Relaxed crystal structures

BeB2CN4 (Pmn21), relaxed in r2SCAN:
{"group": "Pmn2_1", "cell": {"a": 5.178, "b": 4.399, "c": 4.219}, "sites": [["Be", "2a", 0, 0.1616, 0], ["B", "4b", 0.2501, 0.3313, 0.4986], ["C", "2a", 0, 0.821, 0.4992], ["N", "2a", 0, 0.1454, 0.6001], ["N", "2a", 0, 0.8058, 0.1437], ["N", "4b", 0.2282, 0.663, 0.6253]]}

Al3SiCN3 (Pmn21), relaxed in r2SCAN:
{"group": "Pmn2_1", "cell": {"a": 6.212, "b": 5.332, "c": 5.04}, "sites": [["Al", "2a", 0, 0.1628, 0], ["Al", "4b", 0.2499, 0.3307, 0.4996], ["Si", "2a", 0, 0.8337, 0.4974], ["N", "2a", 0, 0.1532, 0.6161], ["C", "2a", 0, 0.8287, 0.1407], ["N", "4b", 0.2358, 0.6722, 0.6169]]}

Ga3AlN4 (P63mc), relaxed in r2SCAN:
{"group": "P6_3mc", "cell": {"a": 6.325, "c": 5.14}, "sites": [["Al", "2b", "1/3", "2/3", 0], ["Ga", "6c", 0.8328, 0.1672, 0.0003], ["N", "2b", "1/3", "2/3", 0.3677], ["N", "6c", 0.8299, 0.1701, 0.3811]]}
